Relaxed structures from a DFT study of interstitial H near the interface of amorphous SiO2 on amorphous InGaZnO4 (model 2)

They can include metastable forms and reference structures, such as a clean host or a free molecule. Learned potentials proposed many of the starting structures, and made any amorphous part.

A periodic cell (Ga40HIn40O300Si70Zn40, charge +1), relaxed in HSE06:
491
Lattice="11 11 0 -11 11 0 0 0 26.7144" pbc="T T T"
In -2.661 5.62 0.083
O -7.451 9.072 0.095
O 3.511 9.08 0.127
O -4.073 12.411 0.116
O 6.949 12.384 0.106
In -2.655 16.691 0.055
In 0.007 20.026 0.076
In 0.036 9.065 0.201
Zn 9.013 12.125 0.197
Zn -2.029 12.159 0.22
O -3.812 3.88 0.541
O -3.785 14.898 0.531
Zn -0.287 3.488 0.633
Zn -0.316 14.509 0.64
O -4.191 6.906 0.734
O 6.717 6.868 0.737
O 6.833 9.438 0.917
O -4.188 9.457 0.926
O -1.275 10.541 0.948
O 9.762 10.543 0.983
Zn -5.134 11.122 0.955
Zn 5.894 11.1 0.975
Ga -8.452 10.541 1.097
Ga 2.554 10.551 1.108
Zn 2.689 7.586 1.249
Zn 2.707 18.586 1.217
O -1.223 7.861 1.35
O -1.207 18.846 1.348
O -1.523 2.38 1.733
Zn 2.329 2.582 1.746
O 3.981 6.273 1.712
O -1.531 13.38 1.744
O 4.018 17.283 1.699
O 1.484 9.2 1.842
O -6.773 11.018 1.809
O 4.234 11.025 1.81
Zn 2.314 13.59 1.761
O 1.483 20.178 1.795
O 0.968 4.078 2.04
O 0.961 15.074 2.038
O -1.942 5.315 2.07
O -9.366 11.864 2.148
O 1.619 11.868 2.127
O -1.945 16.32 2.054
In -2.51 9.236 2.297
In 8.529 9.226 2.275
Zn -0.258 17.523 2.331
Zn -0.445 0.751 2.432
Zn -0.288 6.527 2.359
Zn -0.461 11.772 2.441
In -3.101 3.406 2.615
In -5.229 6.667 2.593
In 5.749 6.659 2.6
In -3.111 14.431 2.602
O 1.508 6.848 2.922
O 1.529 17.84 2.923
O -7.483 14.364 2.97
O 3.526 14.371 2.958
In 2.869 5.282 3.215
In 2.893 16.292 3.205
O -4.404 13.018 3.387
O 6.593 13.008 3.388
O -3.513 7.639 3.461
O 7.485 7.64 3.454
Ga -6.434 10.272 3.491
Ga 4.555 10.273 3.496
O -2.058 10.833 3.521
O 8.925 10.819 3.534
O -4.233 5.071 3.643
O -4.236 16.076 3.645
Ga 1.648 19.594 3.63
Ga 1.643 8.588 3.67
O -7.459 8.769 3.729
O 3.536 8.765 3.734
Ga -2.498 5.964 3.827
O -4.631 10.195 3.773
O 6.351 10.194 3.776
Ga -2.491 16.982 3.802
In 0.099 3.631 3.863
In 0.098 14.65 3.87
Zn -6.202 13.413 4.027
Zn 4.796 13.412 4.026
O 0.153 1.649 4.215
O 0.158 12.66 4.215
Zn -9.089 11.828 4.272
Zn 1.904 11.835 4.296
O -1.847 4.049 4.381
O 4.453 6.278 4.422
O -0.91 6.686 4.405
Ga -3.649 11.678 4.44
Ga 7.352 11.663 4.437
O -1.85 15.054 4.376
O 4.463 17.283 4.417
O -0.897 17.679 4.393
O -7.136 11.633 4.515
O 3.851 11.636 4.516
O 0.919 10.018 4.628
O 0.924 21.013 4.605
O 1.556 4.672 5.086
Zn -4.111 8.685 5.136
Zn 6.889 8.682 5.122
Zn 10.082 11.108 5.143
O 1.562 15.674 5.088
Zn -0.915 11.109 5.15
Ga -5.258 16.154 5.333
Ga 5.738 16.155 5.334
Ga -7.279 7.732 5.464
Ga 3.724 7.727 5.472
O 1.79 7.788 5.544
O 1.792 18.793 5.537
O -2.375 12.348 5.645
O 8.619 12.347 5.646
O -6.436 14.677 5.587
O 4.56 14.678 5.582
O -5.963 9.021 5.976
O 5.034 9.021 5.979
Ga 2.776 3.645 6.145
In 0.247 6.365 6.129
O -4.357 6.729 6.135
O 6.638 6.729 6.137
O -2.669 9.57 6.095
O 8.315 9.57 6.102
Ga 2.774 14.648 6.149
In 0.251 17.37 6.12
O -4.824 11.968 6.252
O 6.169 11.97 6.255
O -8.662 12.842 6.259
O 2.335 12.844 6.268
In -1.988 3.245 6.401
O -3.956 4.227 6.407
In -1.988 14.252 6.395
O -3.953 15.228 6.409
Ga 1.094 9.508 6.479
In -6.68 11.071 6.53
In 4.318 11.069 6.535
Ga 1.1 20.5 6.458
O -10.994 10.994 6.906
O 0.001 11.001 6.922
O 3.955 6.696 7.043
O 3.956 17.695 7.035
O -1.453 5.317 7.082
O -1.453 16.323 7.081
Ga -3.263 5.796 7.325
O -8.299 9.894 7.264
O 2.7 9.893 7.273
Zn -3.132 11.396 7.297
Zn 7.861 11.39 7.293
Zn -4.837 13.696 7.286
Zn 6.162 13.695 7.288
Ga -3.263 16.799 7.323
Ga 0.884 1.515 7.403
O -0.135 3.036 7.376
O -0.127 8.342 7.443
Ga 0.881 12.522 7.415
O -0.137 14.042 7.376
O -0.127 19.343 7.435
Zn -5.447 7.744 7.505
Zn 5.558 7.747 7.506
Ga -1.951 8.842 7.583
Ga -1.95 19.842 7.581
O 2.812 4.139 7.899
O 2.817 15.141 7.902
O -2.949 13.283 8.135
O 8.048 13.281 8.136
O 1.047 6.107 8.173
O 1.048 17.11 8.168
O -2.786 7.396 8.338
O -2.788 18.399 8.341
Ga 2.952 5.975 8.376
Ga 2.954 16.978 8.373
Zn -0.068 4.535 8.616
O -6.593 11.629 8.595
O 4.405 11.628 8.6
Zn -0.076 15.545 8.611
O -2.631 10.122 8.784
O 8.372 10.122 8.785
Zn -7.677 13.53 8.885
Zn 3.323 13.534 8.892
O -5.598 14.081 9.012
O 5.401 14.08 9.015
O -3.826 5.269 9.065
O -5.582 8.757 9.058
O 5.42 8.753 9.062
O -9.359 12.482 9.08
O 1.64 12.489 9.089
O -3.826 16.27 9.065
Ga 0.645 7.831 9.237
In -7.461 9.714 9.177
In 3.544 9.712 9.184
Ga 0.644 18.831 9.229
O 2.552 7.749 9.548
O 2.552 18.749 9.544
Ga -2.402 2.705 9.818
O 4.153 5.771 9.819
Ga -2.312 6.198 9.824
Ga -2.402 13.706 9.819
O 4.158 16.777 9.815
Ga -2.313 17.199 9.824
Ga -5.358 15.668 9.921
Ga 5.641 15.668 9.923
O 0.484 9.583 10.048
Zn -1.187 10.581 10.037
Zn 9.818 10.581 10.034
O 0.487 20.582 10.042
O -1.518 4.4 10.129
O -1.518 15.4 10.13
O -1.046 1.516 10.179
O -0.7 7.093 10.234
O -1.047 12.516 10.185
O -0.7 18.093 10.231
In -3.985 8.978 10.31
In 7.025 8.981 10.303
In -5.721 12.364 10.411
In 5.28 12.363 10.415
Ga 0.683 1.995 10.535
Ga 0.681 12.998 10.545
O 1.038 3.793 10.898
O -7.301 13.648 10.857
O 3.704 13.651 10.865
O 1.039 14.794 10.908
Ga 3.674 7.076 11.15
O -7.537 10.563 11.058
O 3.465 10.564 11.064
O -3.649 13.165 11.105
O 7.353 13.165 11.105
Ga 3.676 18.078 11.147
O -3.149 7.15 11.18
O -3.149 18.151 11.18
O -4.919 10.655 11.295
O 6.087 10.652 11.291
O -2.301 9.748 11.529
O 8.706 9.748 11.529
Ga 2.737 3.898 11.692
In -9.452 10.106 11.745
In 1.548 10.109 11.749
Ga 2.737 14.897 11.701
O -5.077 15.763 11.746
O 5.925 15.763 11.747
Zn -0.428 4.678 11.92
O -5.728 7.875 11.881
O 5.267 7.87 11.887
Zn -0.428 15.677 11.925
O 0.91 1.096 12.11
O 0.913 12.099 12.12
O 2.982 5.671 12.254
In -1.369 7.96 12.25
O 2.674 8.256 12.279
O 2.988 16.672 12.255
In -1.369 18.957 12.251
O 2.679 19.256 12.279
In -3.393 11.412 12.443
In 7.611 11.409 12.44
Zn -4.089 14.4 12.681
Zn 6.914 14.4 12.68
O -0.252 6.319 12.833
In -4.334 6.434 12.775
In -6.636 9.645 12.753
In 4.364 9.639 12.757
O -0.249 17.319 12.834
In -4.335 17.433 12.775
Zn 1.435 7.047 13.185
Zn 1.436 18.052 13.19
O 0.283 9.064 13.301
O 0.287 20.06 13.301
O 2.611 3.414 13.462
O -4.816 12.836 13.493
O 6.188 12.833 13.487
O 2.609 14.42 13.473
O -0.669 3.456 13.617
O -2.932 4.727 13.568
O -0.667 14.452 13.623
O -2.93 15.724 13.565
O -2.86 7.588 13.835
O -8.576 10.477 13.796
O 2.425 10.473 13.801
O -2.86 18.583 13.835
In 0.951 2.112 13.888
O -2.061 11.667 13.88
O 8.941 11.671 13.878
In 0.955 13.114 13.902
O -5.428 10.479 14.169
O 5.578 10.476 14.167
In 3.457 5.088 14.278
In 3.459 16.098 14.279
O -5.729 6.23 14.421
O 5.268 6.221 14.421
Si 1.118 9.851 14.484
Si 1.12 20.853 14.483
Si -1.831 4.08 14.592
Si -1.833 15.078 14.593
Si 5.61 11.982 14.746
Si -5.395 11.985 14.753
O -10.851 11.061 14.999
O 0.151 11.062 15.003
O 2.161 6.506 15.08
O 2.164 17.512 15.087
Si 9.513 10.95 15.164
Si -1.486 10.95 15.167
O -6.84 12.543 15.238
O 4.164 12.541 15.227
Si -2.848 8.09 15.37
O -2.004 9.45 15.38
O 8.991 9.45 15.372
Si -2.848 19.087 15.37
O -2.686 3.003 15.453
O -2.69 14 15.452
O -6.982 8.239 15.627
O 4.015 8.233 15.626
O 1.636 2.452 15.733
Si -5.709 7.244 15.718
Si 5.289 7.237 15.717
O 1.648 13.443 15.748
O -1.14 4.992 15.765
O -4.412 8.161 15.809
O 6.587 8.152 15.807
O 1.422 8.91 15.754
O -1.143 15.989 15.767
O 1.426 19.917 15.756
O -4.407 12.122 16.043
O 6.593 12.125 16.039
Si 2.51 7.768 16.051
Si -7.84 13.413 16.135
Si 3.177 13.416 16.132
Si 2.513 18.775 16.058
O 3.862 3.989 16.163
O 3.878 14.992 16.155
O -2.191 7.181 16.511
O -1.826 11.752 16.518
O 9.172 11.75 16.515
Si -3.025 12.826 16.5
Si 7.976 12.826 16.497
O -2.184 18.182 16.51
O -5.913 6.226 16.961
O 5.081 6.222 16.961
Si -1.607 5.806 17.086
Si -1.606 16.805 17.089
Si 4.652 4.741 17.426
Si 4.653 15.747 17.426
O 2.53 7.505 17.63
O 2.542 18.522 17.637
O -7.837 12.952 17.67
O 3.21 12.965 17.672
O -5.073 14.891 17.828
O 5.925 14.9 17.848
O -2.728 5.017 17.94
O -2.734 16.019 17.939
O -3.055 13.383 18.015
O 7.941 13.382 18.011
O -0.45 6.186 18.154
O -0.443 17.171 18.152
O 0.73 0.801 18.393
O 0.809 11.768 18.393
Si -3.605 3.801 18.518
Si -3.61 14.802 18.516
O 3.659 4.822 18.668
O 3.642 15.827 18.654
Si -8.993 12.775 18.774
Si 2.065 12.77 18.781
Si 2.571 7.912 19.19
O -1.085 9.785 19.233
Si 2.576 18.913 19.202
O -1.156 20.782 19.233
O 1.397 3.193 19.252
O 1.417 14.164 19.27
O 2.987 9.448 19.444
O -8.007 9.445 19.474
Si -0.095 11.056 19.538
Si 10.832 11.058 19.533
Si -0.147 6.553 19.705
Si -0.145 17.541 19.705
O 1.124 7.538 19.782
O 1.135 18.513 19.783
O 3.639 7.043 20.01
O -8.131 12.075 19.956
O 2.931 12.071 19.963
O 3.65 18.037 20.012
O -3.66 3.833 20.127
O -3.68 14.832 20.122
Si 3.79 16.447 20.149
Si 3.798 5.454 20.157
O -1.092 1.135 20.337
O -1.04 12.143 20.302
O -1.31 7.445 20.43
O -1.305 18.429 20.421
O 0.122 5.157 20.498
Si -8.471 10.604 20.513
Si 2.584 10.599 20.514
O 0.122 16.133 20.488
Si 1.256 3.998 20.647
Si -1.702 9.008 20.551
O -10.065 10.498 20.588
O 0.982 10.524 20.64
Si -1.709 19.99 20.58
Si 1.258 14.985 20.654
O 5.244 16.23 20.739
O 5.248 5.259 20.764
O -3.302 9.103 20.856
O 2.644 4.748 21.028
O 7.705 9.042 20.956
O 2.647 15.737 21.03
Si -4.523 15.431 21.368
Si 6.465 15.408 21.358
Si -1.611 11.623 21.725
O 0.979 2.877 21.775
O -1.196 9.994 21.818
O 9.822 9.977 21.814
O -3.23 11.588 21.779
Si 9.396 11.585 21.78
O 0.979 13.866 21.792
O 7.779 11.526 21.907
O -7.88 10.503 21.987
O 3.217 10.457 21.965
O -5.398 9.978 22.133
Si -3.814 10.085 22.065
Si 7.269 9.993 22.224
O -5.161 14.237 22.247
O 5.841 14.212 22.235
O -3.63 16.43 22.232
O -3.679 5.418 22.253
O 5.678 9.856 22.324
O -0.956 1.515 22.925
O -0.987 12.519 22.905
Si -6.626 10.624 22.964
Si 4.425 10.587 23.007
Si 0.456 2.276 23.169
Si 0.439 13.261 23.175
O -2.294 7.425 23.287
O -1.391 5.047 23.415
O -6.174 12.109 23.391
O 4.879 12.08 23.39
O -1.364 15.969 23.405
O -2.182 18.372 23.367
Si -2.78 5.872 23.499
Si -2.732 16.847 23.503
O -3.264 9.782 23.585
Si -5.733 13.637 23.61
Si 5.292 13.611 23.607
O 7.871 9.702 23.71
H -0.201 9.48 23.951
O -9.616 12.248 24.024
O 1.305 12.164 24.025
O 0.449 3.506 24.201
O 3.932 14.333 24.169
O -7.074 14.392 24.179
O 0.467 14.456 24.24
O 0.908 6.044 24.307
Si -2.315 8.687 24.259
O -7.024 9.838 24.298
O 0.959 16.976 24.295
O 3.896 9.896 24.355
Si -2.115 19.627 24.386
Si -0.237 4.909 24.509
Si -0.216 15.881 24.509
O -0.777 9.206 24.674
O -4.578 13.809 24.744
O 6.441 13.827 24.742
O 3.212 7.363 24.799
O 3.258 18.306 24.805
O -3.466 5.706 24.917
O -3.46 16.592 24.89
O -0.682 20.122 24.857
Si -6.96 8.626 25.349
Si 2.047 6.407 25.398
Si 4.012 8.662 25.374
Si 2.081 17.353 25.398
O -5.376 8.282 25.467
O 5.585 8.316 25.481
Si 1.206 1.291 25.649
Si 3.441 3.553 25.71
Si 1.164 12.263 25.658
Si 3.443 14.485 25.699
O -2.801 8.335 25.751
O -2.831 19.134 25.787
O 2.737 4.996 25.918
O 2.767 15.93 25.919
O -0.789 4.897 26.05
O -0.781 15.898 26.046
O -0.219 1.84 26.174
O 2.354 2.409 26.246
O -0.247 12.825 26.191
O 2.352 13.333 26.223
O -9.441 10.841 26.251
O 1.474 10.783 26.258
Si 6.33 13.84 26.364
Si -4.671 13.881 26.363
O 1.298 7.229 26.576
Si 6.76 8.217 26.556
Si -4.215 8.25 26.554
O 1.342 18.14 26.593
O 4.728 14.107 26.651
O -6.266 14.194 26.657

A periodic cell (Ga40HIn40O300Si70Zn40, net moment 1 μB), relaxed in HSE06:
491
Lattice="11 11 0 -11 11 0 0 0 26.7144" pbc="T T T"
In -2.619 5.828 0.11
In 0.084 8.95 0.119
O 3.617 9.002 0.121
O -7.562 9.091 0.13
O -4.658 12.362 0.104
In -2.649 16.626 0.061
In -0.01 20.04 0.1
Zn 9.041 12.167 0.217
O 6.995 12.443 0.159
O -3.674 3.941 0.514
O -3.774 14.78 0.54
Zn -0.316 3.554 0.625
Zn -0.254 14.396 0.557
O 6.716 6.816 0.718
O -4.274 6.987 0.802
O 6.805 9.397 0.877
Zn 5.93 11.098 0.91
O -4.124 9.583 0.992
O -1.086 10.466 1.013
O 9.726 10.554 0.983
Ga -8.463 10.546 1.143
Ga 2.624 10.508 1.079
Zn 2.73 7.537 1.203
Zn 2.653 18.588 1.25
O -1.233 7.732 1.268
O -1.24 18.863 1.358
Zn 2.317 2.575 1.733
O 3.975 6.201 1.705
Zn -4.93 11.255 1.713
Zn 2.421 13.564 1.699
O 3.953 17.279 1.723
O -1.466 2.406 1.787
O 1.548 9.152 1.79
O 4.294 10.996 1.787
O 1.428 20.191 1.837
O -6.821 10.969 1.928
O 0.978 4.093 2.048
O -1.276 13.551 1.998
O 1.091 15.075 1.965
O -1.945 5.317 2.102
O 1.694 11.851 2.088
O -1.978 16.323 2.065
O -9.401 11.877 2.189
In -2.417 9.181 2.251
In 8.483 9.226 2.272
Zn -0.428 11.778 2.302
Zn -0.322 17.534 2.346
Zn -0.278 6.486 2.384
Zn -0.455 0.729 2.457
In -3.094 3.428 2.59
In -5.284 6.639 2.619
In 5.738 6.61 2.585
In -3.08 14.378 2.597
O 1.515 6.823 2.915
O 3.602 14.351 2.929
O 1.456 17.819 2.946
O -7.472 14.321 2.961
In 2.854 5.238 3.214
O -4.425 12.852 3.214
In 2.806 16.225 3.16
O 6.628 13.012 3.393
O -3.517 7.634 3.471
O 7.439 7.606 3.451
Ga 4.595 10.245 3.473
O -2.122 10.778 3.526
O 8.941 10.799 3.544
O -4.247 5.063 3.65
Ga 1.681 8.563 3.626
Ga -6.564 10.189 3.588
In -0.002 14.534 3.649
O -4.258 16.005 3.63
O 3.573 8.735 3.715
O -4.73 10.208 3.731
Ga 1.562 19.558 3.658
In 0.066 3.596 3.836
Ga -2.513 5.968 3.842
O -7.546 8.68 3.767
O 6.389 10.177 3.766
Ga -2.524 16.955 3.823
Zn -6.221 13.346 4.022
Zn 4.825 13.394 4.023
Zn 1.938 11.776 4.175
O 0.217 12.603 4.212
O 0.127 1.635 4.276
Zn -9.123 11.823 4.306
O -1.854 4.054 4.405
O 4.444 6.237 4.423
O -0.92 6.701 4.415
Ga 7.372 11.658 4.426
O -1.862 15.068 4.397
O 4.422 17.228 4.431
O -0.962 17.716 4.421
Ga -3.656 11.608 4.468
O 3.865 11.609 4.478
O 0.937 9.976 4.582
O -7.181 11.608 4.584
O 0.898 20.989 4.651
O 1.513 15.593 5.04
O 1.547 4.641 5.078
Zn -4.132 8.647 5.106
Zn 6.886 8.664 5.122
Zn -0.879 11.141 5.067
Zn 10.07 11.07 5.179
Ga -5.266 16.118 5.326
Ga 5.717 16.122 5.329
Ga -7.326 7.67 5.47
Ga 3.736 7.707 5.464
O 1.805 7.766 5.534
O -2.37 12.354 5.607
O -6.433 14.625 5.574
O 4.558 14.634 5.603
O 1.742 18.746 5.575
O 8.609 12.32 5.668
O -5.994 8.998 5.933
O 5.031 9.012 5.976
Ga 2.771 3.626 6.142
In 0.253 6.346 6.113
O -4.377 6.709 6.132
O 6.639 6.699 6.127
O -2.753 9.573 6.112
O 8.305 9.553 6.117
Ga 2.745 14.609 6.115
In 0.247 17.273 6.075
O -4.82 11.949 6.218
O 6.144 11.955 6.255
O -8.681 12.836 6.296
O 2.399 12.787 6.323
In -1.998 3.225 6.406
O -3.963 4.213 6.408
Ga 1.092 9.483 6.437
In -1.957 14.242 6.388
O -3.955 15.201 6.404
In 4.265 11.098 6.517
Ga 1.081 20.466 6.498
In -6.678 11.04 6.563
O -0.011 10.976 6.873
O -0.005 21.973 6.948
O 3.967 6.684 7.045
O -1.461 5.309 7.092
O -1.452 16.289 7.099
O 3.943 17.69 7.06
Ga -3.276 5.783 7.317
O -8.306 9.862 7.287
O 2.682 9.881 7.266
Zn -3.104 11.385 7.275
Zn 7.821 11.369 7.3
Zn -4.828 13.676 7.284
Zn 6.132 13.684 7.271
Ga -3.267 16.772 7.32
Ga 0.865 1.503 7.426
O -0.162 3.018 7.413
O -0.139 8.329 7.42
Ga 0.892 12.477 7.401
O -0.128 13.999 7.399
Zn -5.455 7.744 7.486
Zn 5.566 7.745 7.497
O -0.143 19.335 7.484
Ga -1.961 8.831 7.559
Ga -1.96 19.824 7.595
O 2.825 4.137 7.892
O 2.794 15.117 7.876
O -2.943 13.258 8.122
O 8.026 13.265 8.143
O 1.047 6.099 8.164
O 1.039 17.091 8.174
O -2.799 7.392 8.328
O -2.8 18.372 8.339
Ga 2.956 5.97 8.373
Ga 2.935 16.94 8.37
Zn -0.092 4.543 8.612
O -6.594 11.61 8.604
O 4.402 11.611 8.601
Zn -0.062 15.517 8.618
O -2.616 10.111 8.779
O 8.349 10.102 8.801
Zn -7.686 13.526 8.883
Zn 3.305 13.509 8.867
O -5.58 8.76 9.04
O -5.601 14.061 9.008
O 5.389 14.071 9.009
O -3.844 5.269 9.062
O 5.412 8.727 9.072
O 1.627 12.447 9.093
O -9.362 12.474 9.099
O -3.828 16.239 9.066
Ga 0.639 7.819 9.216
In -7.47 9.691 9.196
In 3.542 9.699 9.168
Ga 0.629 18.814 9.237
O 2.548 7.737 9.544
O 2.538 18.741 9.572
Ga -2.413 2.692 9.817
O 4.151 5.759 9.825
Ga -2.325 6.192 9.812
Ga -2.403 13.697 9.808
O 4.126 16.746 9.824
Ga -2.321 17.183 9.822
Ga -5.365 15.65 9.922
Ga 5.627 15.657 9.915
O 0.484 9.565 10.041
Zn -1.175 10.573 10.024
Zn 9.803 10.571 10.04
O -1.535 4.393 10.136
O -1.521 15.385 10.132
O 0.466 20.564 10.078
O -1.056 1.507 10.192
O -0.707 7.08 10.217
O -1.057 12.506 10.201
O -0.708 18.071 10.244
In -3.972 8.983 10.279
In 7.01 8.975 10.317
In -5.73 12.353 10.417
In 5.271 12.357 10.406
Ga 0.672 1.992 10.545
Ga 0.677 12.987 10.542
O 3.686 13.638 10.85
O 1.034 3.789 10.907
O -7.298 13.653 10.857
O 1.035 14.786 10.903
Ga 3.676 7.076 11.147
O -7.538 10.558 11.071
O 3.466 10.55 11.055
O -3.656 13.165 11.094
O 7.344 13.156 11.112
O -3.156 7.155 11.166
O -3.154 18.14 11.181
Ga 3.65 18.067 11.151
O -4.909 10.645 11.29
O 6.074 10.652 11.307
O -2.291 9.746 11.521
O 8.69 9.744 11.544
Ga 2.734 3.898 11.695
In 1.553 10.103 11.736
Ga 2.738 14.893 11.691
O -5.08 15.756 11.749
O 5.921 15.757 11.74
In -9.458 10.104 11.761
Zn -0.439 4.674 11.917
O -5.748 7.859 11.877
O 5.27 7.871 11.894
Zn -0.431 15.679 11.917
O 0.905 1.096 12.122
O 0.917 12.093 12.119
In -1.367 7.955 12.231
In -1.371 18.954 12.249
O 2.981 5.671 12.257
O 2.678 8.254 12.279
O 2.973 16.665 12.264
O 2.671 19.254 12.302
In -3.372 11.416 12.417
In 7.598 11.406 12.459
Zn -4.087 14.394 12.678
Zn 6.919 14.402 12.676
O -0.25 6.32 12.824
In -4.341 6.434 12.758
In -6.638 9.628 12.76
In 4.369 9.65 12.76
O -0.255 17.314 12.844
In -4.334 17.428 12.776
Zn 1.436 7.048 13.18
Zn 1.429 18.046 13.205
O 0.286 9.065 13.29
O 0.275 20.059 13.32
O 2.616 3.414 13.467
O -4.812 12.821 13.479
O 6.191 12.852 13.51
O 2.624 14.405 13.465
O -0.66 3.455 13.623
O -2.921 4.728 13.559
O -0.66 14.458 13.628
O -2.927 15.724 13.559
O -2.861 7.584 13.815
O -8.592 10.486 13.808
O 2.433 10.471 13.795
O -2.861 18.588 13.841
In 0.959 2.11 13.897
O -2.043 11.716 13.851
O 8.928 11.666 13.9
In 0.961 13.114 13.897
O -5.442 10.47 14.178
O 5.588 10.494 14.177
In 3.455 5.095 14.279
In 3.463 16.081 14.284
O -5.721 6.208 14.418
O 5.267 6.225 14.422
Si 1.121 9.853 14.472
Si 1.109 20.852 14.498
Si -1.822 4.09 14.59
Si -1.828 15.085 14.592
Si -5.392 11.979 14.744
Si 5.615 11.998 14.768
O -10.861 11.056 15.027
O 0.155 11.069 14.983
O 2.157 6.509 15.088
Si -1.485 10.979 15.135
O 2.171 17.5 15.091
Si 9.501 10.954 15.191
O 4.162 12.539 15.248
O -6.829 12.554 15.235
Si -2.837 8.104 15.343
O -2.039 9.49 15.318
O 8.982 9.454 15.405
Si -2.857 19.091 15.376
O -2.672 3.019 15.462
O -2.696 14.019 15.458
O -6.967 8.226 15.608
O 4.009 8.242 15.614
O 1.647 2.452 15.741
Si -5.698 7.226 15.711
Si 5.283 7.248 15.712
O 1.415 8.916 15.746
O 1.649 13.454 15.746
O -1.126 5.015 15.752
O -4.395 8.133 15.808
O 6.576 8.168 15.803
O -1.139 16 15.764
O 1.437 19.908 15.76
O -4.398 12.119 16.03
Si 2.505 7.778 16.051
O 6.593 12.161 16.067
Si -7.827 13.421 16.136
Si 2.529 18.768 16.052
O 3.87 4 16.163
Si 3.171 13.411 16.152
O 3.878 14.986 16.181
O -2.113 7.239 16.478
O -1.815 11.769 16.495
O 9.163 11.765 16.539
Si -3.023 12.832 16.494
Si 7.981 12.859 16.522
O -2.213 18.172 16.517
O -5.904 6.218 16.959
O 5.079 6.238 16.96
Si -1.59 5.844 17.066
Si -1.6 16.809 17.091
Si 4.662 4.753 17.424
Si 4.655 15.748 17.447
O 2.535 7.537 17.632
O 2.574 18.514 17.629
O 3.19 12.948 17.687
O -7.812 12.967 17.673
O -5.054 14.909 17.813
O -2.765 5.085 17.87
O 5.923 14.906 17.891
O -3.06 13.373 18.014
O 7.968 13.444 18.03
O -2.701 16.005 17.958
O -0.432 17.2 18.139
O -0.452 6.182 18.166
O 0.756 0.823 18.395
O 0.787 11.783 18.446
Si -3.587 3.869 18.525
Si -3.6 14.797 18.519
O 3.678 4.832 18.672
O 3.655 15.849 18.68
Si -8.964 12.791 18.782
Si 2.056 12.775 18.812
Si 2.572 7.936 19.196
Si 2.599 18.928 19.189
O -1.132 20.81 19.23
O 1.429 3.208 19.264
O -1.086 9.786 19.283
O 1.437 14.191 19.275
O -7.987 9.465 19.434
O 2.991 9.468 19.466
Si 10.861 11.079 19.536
Si -0.101 11.058 19.6
Si -0.143 6.56 19.716
Si -0.126 17.568 19.692
O 1.127 7.548 19.778
O 1.152 18.541 19.762
O 3.648 7.062 20.001
O -8.101 12.086 19.96
O 2.928 12.086 19.994
O 3.667 18.065 20.02
O -3.581 3.991 20.132
O -3.688 14.823 20.123
Si 3.817 5.477 20.157
Si 3.812 16.476 20.173
O -1.054 1.158 20.346
O -1.307 7.437 20.449
O -1.038 12.137 20.383
O -1.281 18.456 20.414
O 0.144 5.164 20.503
Si -8.44 10.606 20.499
O 0.141 16.165 20.475
Si -1.692 9.003 20.611
O -10.034 10.504 20.578
Si 2.594 10.611 20.553
Si -1.679 20.017 20.58
Si 1.283 4.014 20.658
O 0.996 10.528 20.68
Si 1.275 15.017 20.656
O 5.273 5.295 20.756
O 5.262 16.269 20.773
O -3.288 9.09 20.936
O 2.671 4.768 21.035
O 7.736 9.067 20.952
O 2.66 15.77 21.045
Si -4.448 4.548 21.386
Si -4.518 15.443 21.368
O 1.013 2.894 21.787
O 9.856 9.998 21.815
Si -1.563 11.588 21.819
Si 9.434 11.609 21.79
O 0.984 13.905 21.788
O -1.167 9.971 21.86
O 7.819 11.545 21.92
O -3.184 11.567 21.909
O -7.843 10.467 21.963
O 3.253 10.471 21.992
O -5.367 9.964 22.219
Si 7.304 10.013 22.225
Si -3.775 10.055 22.175
O -5.183 14.267 22.248
O -3.607 16.423 22.233
O -3.647 5.628 22.261
O 5.713 9.903 22.304
O 6.015 14.308 22.263
O -0.928 1.547 22.933
Si -6.623 10.624 22.983
Si 4.479 10.649 23.007
O -0.883 12.476 22.979
Si 0.478 2.317 23.187
Si 0.525 13.268 23.185
O -6.201 12.132 23.349
O 4.931 12.162 23.319
O -1.428 5.009 23.415
O -1.345 15.952 23.412
O -2.166 18.355 23.374
O -2.059 7.468 23.495
Si -2.711 16.83 23.51
Si -2.733 5.969 23.554
Si -5.78 13.653 23.593
Si 5.408 13.67 23.594
O -3.255 9.72 23.678
O 7.895 9.693 23.707
O 1.52 12.243 23.97
O -9.609 12.283 24.049
O -7.133 14.394 24.147
O 0.48 3.561 24.204
O 0.853 6.12 24.223
O 4.074 14.437 24.155
O -7.086 9.907 24.333
O 0.507 14.459 24.256
O 0.954 16.99 24.307
Si -2.193 8.773 24.443
O 4.037 9.975 24.396
Si -2.1 19.613 24.393
Si -0.252 4.952 24.493
Si -0.197 15.871 24.519
O 3.185 7.448 24.68
O 6.549 13.802 24.746
O -4.652 13.835 24.758
O 3.229 18.381 24.81
O -3.459 5.726 24.942
O -3.446 16.556 24.893
O -0.672 20.118 24.867
O -0.863 9.521 24.989
Si 2.023 6.485 25.273
Si 4.062 8.665 25.331
O 5.615 8.214 25.412
Si -7.014 8.703 25.392
Si 2.079 17.396 25.399
O -5.435 8.403 25.563
Si 1.428 12.261 25.604
Si 1.193 1.33 25.672
Si 3.364 3.635 25.66
Si 3.572 14.588 25.681
O 2.674 5.074 25.801
O -2.877 8.263 25.836
O -2.817 19.105 25.784
O 2.821 15.994 25.889
O -0.769 4.973 26.047
Zn -1.535 11.421 26.044
O -0.771 15.851 26.055
O -0.237 1.896 26.167
O 1.755 10.795 26.173
O -0.003 12.731 26.192
O 2.54 13.383 26.194
O 2.333 2.469 26.257
O -9.467 10.895 26.302
H -3.925 11.95 26.299
Si 6.436 13.913 26.363
Si -4.83 13.965 26.359
O 1.336 7.24 26.522
Si 6.759 8.162 26.527
Si -4.272 8.36 26.644
O 4.855 14.262 26.645
O -6.35 14.456 26.648
O 1.311 18.145 26.602
